Fr2TlIn3Cl6 (Amm2)

This crystal was modelled from FrTl2Cl3 (I4/mmm; itself a constructed crystal) by replacing 75% of the Tl by In in an ordered pattern.

Structure relaxed by r2SCAN in our DFT code. Also run on that structure: the hybrid HSE06 (VASP). Relaxed separately: PBEsol (our DFT code).

Computing times, on virtual CPUs of a shared AMD EPYC server
Method | k-points | One run
r2SCAN (our DFT code) | 4×4×4 | 2 min on 1 CPU
PBEsol (our DFT code) | 4×4×4 | 91 s on 1 CPU
r2SCAN+SOC (our DFT code) | 4×4×4 | 2 min on 4 CPUs
TASK (VASP) | 4×4×4 | not given
HSE06 (VASP) | 2×2×2 | not given
One run is the wall time to compute the 12-atom cell from scratch, at fixed geometry with those k-points, plus any analysis of its bands, orbitals and charges, which differs between methods.

An atom moved by 0.8 Å as the cell relaxed, so its bonds may not be those that it was built with. Spin-orbit coupling is left out of the properties listed below, though the crystal holds Tl.

{"space_group": "Amm2 (No. 38)", "abc_angstrom": [6.474, 6.69, 20.807], "angles": [90, 90, 90], "sites": [["Cl", "2a", 0, 0, 0.5378], ["Cl", "2b", 0.5, 0, 0.9565], ["Cl", "2a", 0, 0, 0.1971], ["Cl", "2b", 0.5, 0, 0.6611], ["Cl", "2b", 0.5, 0, 0.3054], ["Cl", "2a", 0, 0, 0.8376], ["In", "2a", 0, 0, 0.3305], ["In", "2b", 0.5, 0, 0.8197], ["In", "2b", 0.5, 0, 0.1722], ["Tl", "2a", 0, 0, 0.6821], ["Fr", "2a", 0, 0, 0.0116], ["Fr", "2b", 0.5, 0, 0.4884]]}

At 0 K, r2SCAN finds it unstable, with imaginary vibration at the zone centre (down to 93i cm⁻¹).

Property | Method and value
Band gap (eV) | r2SCAN gives 2.37, HSE06 gives 2.87, PBEsol gives 1.89
Formation energy (eV/atom) | r2SCAN gives −1.358, PBEsol gives −1.160
Volume per atom (Å³) | r2SCAN gives 37.55, PBEsol gives 35.81
Harmonic-mean electron mass (m_e) | r2SCAN gives 0.580, PBEsol gives 0.522

In r2SCAN the gap is nearly direct in this ordered cell; the valence edge is mainly In s and Cl p; the conduction edge is mainly In p. TASK in the program VASP disagrees on the band gap, giving 3.71 eV.